Relaxed point defects in Ag2BeSiSe4 (I-4)

Each is one defect in a periodic cell, named by the atoms that it adds and removes. Nearby atoms may have rearranged, and its site needn't be the most stable one. Unless it was free, the lattice is the bulk crystal's, which may come from another functional.

Li in place of one Be atom (Ag32Be15LiSe64Si16, charge -1), relaxed in r2SCAN:
128
Lattice="0 -11.8136 -10.243 -11.8136 0 -10.243 11.8136 0 -10.243" pbc="T T T"
Se -1.588 -10.594 -26.97
Be -0.003 -5.925 -25.598
Se -4.743 -10.357 -24.339
Se -1.129 -7.379 -24.34
Se 1.231 -10.231 -24.23
Ag 2.927 -5.96 -23.088
Ag -2.912 -11.778 -23.007
Si -5.897 -8.862 -23.048
Si 0.077 -8.794 -22.978
Si 0.001 -2.957 -23.041
Se -7.391 -10.014 -21.758
Se 4.38 -9.963 -21.751
Se -1.518 -4.088 -21.751
Se -1.457 -9.958 -21.708
Se -4.417 -7.708 -21.731
Se 1.467 -7.598 -21.605
Ag -5.797 -11.769 -20.614
Be -8.85 -8.882 -20.484
Be 8.803 -8.856 -20.496
Be -2.938 -8.849 -20.472
Be 2.956 -8.811 -20.456
Ag 0 -0.001 -20.484
Ag -0.064 -5.798 -20.407
Se 7.595 -10.354 -19.361
Se -9.961 -10.37 -19.265
Se -1.861 -1.45 -19.265
Se -4.095 -10.318 -19.226
Se 1.809 -10.332 -19.243
Se -7.71 -7.396 -19.239
Se -1.809 -7.382 -19.211
Se 4.135 -7.394 -19.191
Se -4.115 -4.426 -19.242
Se 1.844 -4.395 -19.219
Si 8.787 -11.74 -17.983
Ag -11.776 -8.923 -17.975
Ag -0.046 -2.915 -17.986
Si 2.95 -11.811 -17.918
Ag -5.919 -8.871 -17.923
Ag 0.004 -8.879 -17.941
Ag 5.948 -8.892 -17.916
Si -8.863 -5.924 -17.915
Si -2.961 -5.896 -17.912
Si 2.964 -5.898 -17.914
Si 8.839 -5.924 -17.91
Ag -5.904 -2.953 -17.922
Ag 5.85 -2.938 -17.923
Se 1.569 -1.225 -16.74
Se -7.368 -10.688 -16.636
Se -1.473 -10.67 -16.614
Se 4.428 -10.663 -16.592
Se -10.362 -7.08 -16.631
Se -4.449 -7.055 -16.616
Se 7.357 -7.059 -16.588
Se 1.454 -7.047 -16.626
Se -7.38 -4.762 -16.612
Se 4.438 -4.758 -16.584
Se -1.468 -4.739 -16.624
Se -4.457 -1.134 -16.637
Ag -8.86 -8.87 -15.397
Ag -2.977 -8.878 -15.381
Ag 8.857 -8.853 -15.37
Ag 2.929 -8.845 -15.378
Be -5.913 -5.91 -15.363
Be -0.007 -5.899 -15.356
Be 5.9 -5.908 -15.351
Ag 2.935 -2.967 -15.371
Ag -2.97 -2.942 -15.384
Be -5.898 -0.007 -15.358
Be 5.886 -0.003 -15.36
Li -0.002 -0.001 -15.349
Se -4.777 -10.347 -14.107
Se 1.14 -10.347 -14.112
Se -7.062 -7.38 -14.142
Se -1.158 -7.392 -14.129
Se 4.756 -7.385 -14.116
Se 1.121 -4.451 -14.093
Se -10.666 -4.432 -14.126
Se -4.76 -4.448 -14.139
Se 7.047 -4.438 -14.114
Se -7.048 -1.477 -14.107
Se 4.73 -1.472 -14.105
Se -1.233 -1.593 -13.989
Ag -2.951 -11.803 -12.822
Si -0.011 -8.862 -12.796
Si -5.923 -8.846 -12.804
Ag -2.929 -5.865 -12.838
Ag 2.946 -5.905 -12.844
Ag 8.868 -5.923 -12.846
Si -5.9 -2.979 -12.806
Si 5.886 -2.959 -12.805
Ag 2.909 -0.051 -12.771
Si -0.082 -3.031 -12.735
Se -1.498 -10.003 -11.483
Se -4.42 -7.677 -11.532
Se 1.503 -7.726 -11.504
Se -7.405 -4.142 -11.535
Se 4.405 -4.111 -11.488
Se -4.39 -1.861 -11.509
Se 1.446 -1.861 -11.465
Se -10.325 -1.814 -11.485
Se 7.378 -1.804 -11.514
Se -1.477 -4.22 -11.362
Ag 5.786 -0.056 -10.353
Ag -5.91 -5.909 -10.255
Ag 5.903 -5.911 -10.261
Be -8.812 -2.961 -10.254
Ag -0.004 -0.004 -10.277
Ag 0.041 -6.025 -10.155
Be -2.965 -3.011 -10.212
Be 2.925 -2.973 -10.229
Be 8.837 -2.935 -10.24
Se -7.602 -1.462 -9.123
Se -1.854 -7.43 -8.967
Se 1.795 -4.44 -8.971
Se -1.816 -1.49 -9.001
Se 4.082 -1.508 -8.978
Se -4.142 -4.429 -8.948
Ag -0.017 -2.951 -7.692
Si -8.797 -0.08 -7.74
Si -2.962 -0.013 -7.68
Se -1.468 -4.773 -6.374
Se -4.445 -1.157 -6.36
Se 1.456 -1.149 -6.371
Ag -2.945 -2.968 -5.139
Ag 2.96 -2.943 -5.133
Be -0.007 -0.002 -5.114
Se -1.153 -1.472 -3.871
Ag 2.945 -0.014 -2.582

Li in place of one Be atom (Ag32Be15LiSe64Si16, charge +1), relaxed in r2SCAN:
128
Lattice="0 -11.8136 -10.243 -11.8136 0 -10.243 11.8136 0 -10.243" pbc="T T T"
Se -1.588 -10.582 -27
Be 0.005 -5.929 -25.614
Se -1.124 -7.394 -24.356
Se -4.733 -10.357 -24.349
Se 1.254 -10.233 -24.254
Ag 2.94 -5.952 -23.074
Ag -2.904 -11.778 -23
Si 0.082 -8.805 -22.988
Se -7.379 -10.01 -21.763
Se 4.392 -9.962 -21.766
Se -1.502 -4.096 -21.762
Se -1.44 -9.972 -21.712
Se -4.406 -7.708 -21.748
Se 1.474 -7.61 -21.621
Ag -5.786 -11.778 -20.642
Be -8.844 -8.872 -20.504
Be -2.939 -8.854 -20.486
Be 2.965 -8.812 -20.463
Ag -0.046 -5.81 -20.425
Se 7.596 -10.347 -19.376
Se -9.967 -10.365 -19.278
Se -7.691 -7.399 -19.251
Se -1.841 -1.457 -19.275
Se -4.098 -10.318 -19.233
Se 1.819 -10.324 -19.241
Se -1.796 -7.388 -19.229
Se 4.152 -7.394 -19.205
Se -4.12 -4.42 -19.249
Se 1.859 -4.404 -19.245
Si 8.793 -11.743 -18.017
Ag -0.017 -2.945 -18.012
Si 2.961 -11.812 -17.926
Ag -5.914 -8.876 -17.905
Ag 0.007 -8.874 -17.929
Ag 5.959 -8.883 -17.898
Si -8.849 -5.919 -17.939
Si -2.96 -5.901 -17.939
Si 2.977 -5.904 -17.924
Si 8.852 -5.922 -17.925
Ag -5.893 -2.937 -17.896
Ag 5.855 -2.947 -17.922
Se 1.592 -1.25 -16.777
Se -10.349 -7.081 -16.652
Se -7.373 -10.699 -16.649
Se -1.47 -10.671 -16.623
Se 4.437 -10.656 -16.605
Se -4.436 -7.057 -16.627
Se 7.377 -7.058 -16.595
Se 1.468 -7.044 -16.632
Se -7.374 -4.761 -16.626
Se 4.443 -4.758 -16.592
Se -1.463 -4.74 -16.648
Se -4.435 -1.12 -16.643
Ag -8.849 -8.867 -15.437
Ag -2.961 -8.872 -15.392
Ag 8.862 -8.865 -15.38
Ag 2.94 -8.846 -15.38
Be -5.907 -5.912 -15.384
Be 0.005 -5.893 -15.374
Be 5.912 -5.906 -15.362
Ag -2.962 -2.95 -15.425
Ag 2.961 -2.949 -15.37
Li 0.015 -0.004 -15.393
Se -7.062 -7.376 -14.156
Se -4.743 -4.453 -14.157
Se -4.762 -10.352 -14.128
Se 1.155 -10.348 -14.126
Se -1.151 -7.38 -14.141
Se 4.761 -7.38 -14.125
Se -10.65 -4.445 -14.136
Se 1.135 -4.432 -14.113
Se 7.066 -4.441 -14.124
Se -7.043 -1.474 -14.127
Se 4.741 -1.463 -14.105
Se -1.238 -1.589 -14.013
Si -0.001 -8.86 -12.82
Si 5.923 -8.857 -12.82
Si -5.915 -8.85 -12.834
Ag -2.929 -5.878 -12.836
Ag 2.943 -5.898 -12.849
Ag 8.882 -5.926 -12.845
Si -5.89 -2.978 -12.837
Si 5.898 -2.966 -12.818
Ag 2.92 -0.039 -12.752
Si -0.07 -3.02 -12.748
Se -1.486 -10.003 -11.506
Se -4.425 -7.686 -11.544
Se 1.506 -7.719 -11.521
Se -7.382 -4.137 -11.546
Se 4.414 -4.112 -11.501
Se -4.379 -1.86 -11.533
Se -10.323 -1.813 -11.508
Se 1.45 -1.846 -11.473
Se 7.383 -1.807 -11.519
Se -1.465 -4.213 -11.382
Ag 5.799 -0.044 -10.381
Be -3 -8.864 -10.288
Ag -5.899 -5.91 -10.274
Ag 5.913 -5.914 -10.281
Be -8.804 -2.954 -10.293
Be 8.845 -2.946 -10.259
Ag 0.05 -6.013 -10.176
Be -2.951 -3.007 -10.226
Be 2.945 -2.967 -10.242
Ag 0.008 -0.003 -10.245
Se -7.583 -1.468 -9.149
Se -1.841 -7.424 -8.995
Se -4.135 -4.431 -8.967
Se 1.802 -4.431 -8.986
Se -1.809 -1.49 -9.012
Se 4.104 -1.501 -8.988
Si -8.785 -0.08 -7.782
Ag 0.023 -8.901 -7.749
Ag -0.012 -2.94 -7.695
Si -2.959 -0.011 -7.687
Se -1.459 -4.776 -6.387
Se -4.438 -1.166 -6.372
Se 1.47 -1.151 -6.378
Ag -2.932 -2.971 -5.148
Ag 2.964 -2.948 -5.147
Be -5.912 -0.009 -5.138
Be 0.002 -0.002 -5.129
Be 5.917 0.001 -5.133
Se -1.147 -1.474 -3.883
Si 0.007 -2.962 -2.579
Ag -2.946 0.001 -2.581
Ag 2.96 -0.009 -2.583
Ag 0.001 -0.003 -0.022

Li in place of one Be atom (Ag32Be15LiSe64Si16, atomic moments summing to 0.7 μB), relaxed in r2SCAN:
128
Lattice="0 -11.8136 -10.243 -11.8136 0 -10.243 11.8136 0 -10.243" pbc="T T T"
Se -1.598 -10.583 -26.969
Be -0.001 -5.924 -25.595
Se -4.745 -10.358 -24.331
Se -1.128 -7.382 -24.333
Se 1.244 -10.227 -24.233
Ag 2.934 -5.952 -23.074
Ag -2.91 -11.777 -22.995
Si -5.901 -8.859 -23.044
Si 0.079 -8.798 -22.971
Si 0.002 -2.958 -23.045
Se -7.392 -10.013 -21.751
Se 4.384 -9.962 -21.75
Se -1.451 -9.965 -21.698
Se -4.417 -7.708 -21.729
Se -1.512 -4.089 -21.747
Se 1.471 -7.601 -21.602
Ag -5.796 -11.772 -20.623
Be -8.853 -8.874 -20.486
Be 8.806 -8.858 -20.506
Be -2.942 -8.849 -20.468
Be 2.958 -8.811 -20.448
Ag -0.056 -5.802 -20.407
Se 7.593 -10.348 -19.36
Se -9.969 -10.366 -19.262
Se -1.852 -1.449 -19.258
Se -4.099 -10.319 -19.222
Se 1.812 -10.326 -19.23
Se -7.705 -7.398 -19.236
Se -1.806 -7.384 -19.209
Se 4.141 -7.393 -19.188
Se -4.119 -4.422 -19.236
Se 1.851 -4.399 -19.224
Si 8.784 -11.74 -17.988
Ag -11.793 -8.917 -17.974
Ag -0.033 -2.935 -17.996
Si 2.951 -11.812 -17.911
Ag -5.919 -8.877 -17.908
Ag 0.001 -8.879 -17.922
Ag 5.951 -8.889 -17.894
Si -8.859 -5.921 -17.919
Si -2.965 -5.898 -17.915
Si 2.968 -5.901 -17.908
Si 8.842 -5.919 -17.905
Ag -5.905 -2.945 -17.905
Ag 5.847 -2.947 -17.916
Se 1.579 -1.241 -16.751
Se -7.377 -10.691 -16.633
Se -1.477 -10.672 -16.608
Se 4.428 -10.662 -16.588
Se -10.362 -7.079 -16.636
Se -4.447 -7.057 -16.614
Se 7.359 -7.054 -16.583
Se 1.456 -7.043 -16.62
Se -7.382 -4.761 -16.611
Se 4.436 -4.756 -16.576
Se -1.47 -4.738 -16.625
Se -4.452 -1.128 -16.63
Ag -8.858 -8.859 -15.41
Ag -2.97 -8.873 -15.38
Ag 2.93 -8.844 -15.377
Ag 8.851 -8.848 -15.357
Be -5.913 -5.91 -15.367
Be -0.003 -5.894 -15.354
Ag 2.951 -2.952 -15.359
Ag -2.97 -2.946 -15.393
Be -5.903 -0.004 -15.355
Li 0.006 0 -15.363
Be 5.891 -0.003 -15.362
Be 5.901 -5.904 -15.343
Se -4.771 -10.346 -14.11
Se 1.143 -10.344 -14.112
Se -7.063 -7.375 -14.14
Se -1.157 -7.383 -14.127
Se 4.753 -7.382 -14.111
Se -10.659 -4.437 -14.123
Se -4.758 -4.449 -14.139
Se 1.127 -4.438 -14.095
Se 7.054 -4.436 -14.11
Se -7.051 -1.476 -14.106
Se 4.736 -1.462 -14.093
Se -1.24 -1.59 -13.993
Ag -2.953 -11.808 -12.819
Si -0.01 -8.86 -12.8
Si -5.921 -8.847 -12.811
Ag -2.935 -5.872 -12.832
Ag 2.94 -5.9 -12.839
Ag 8.869 -5.919 -12.833
Si -5.899 -2.977 -12.812
Si 5.891 -2.96 -12.801
Ag 2.909 -0.045 -12.75
Si -0.081 -3.026 -12.733
Se -1.497 -10.002 -11.489
Se -4.427 -7.679 -11.529
Se 1.5 -7.72 -11.504
Se -7.395 -4.137 -11.529
Se 4.406 -4.109 -11.488
Se -4.389 -1.859 -11.511
Se 1.441 -1.852 -11.458
Se -10.325 -1.812 -11.489
Se 7.379 -1.803 -11.506
Se -1.478 -4.216 -11.366
Ag 5.792 -0.048 -10.355
Ag -5.909 -5.908 -10.255
Ag 5.904 -5.909 -10.262
Be -8.81 -2.954 -10.265
Ag 0.036 -6.019 -10.155
Be -2.962 -3.008 -10.209
Be 2.932 -2.969 -10.227
Be 8.839 -2.938 -10.239
Ag -0.002 -0.001 -10.243
Se -7.594 -1.463 -9.128
Se -1.852 -7.426 -8.97
Se -4.141 -4.431 -8.95
Se 1.795 -4.437 -8.972
Se -1.816 -1.494 -8.993
Se 4.088 -1.503 -8.975
Si -8.793 -0.078 -7.754
Ag -0.015 -2.952 -7.681
Si -2.965 -0.014 -7.675
Se -1.468 -4.772 -6.368
Se -4.449 -1.16 -6.359
Se 1.457 -1.148 -6.364
Ag -2.944 -2.962 -5.136
Ag 2.96 -2.944 -5.134
Be -0.006 0 -5.111
Se -1.151 -1.472 -3.869
Ag 2.946 -0.01 -2.576
Ag 0 0 -0.009
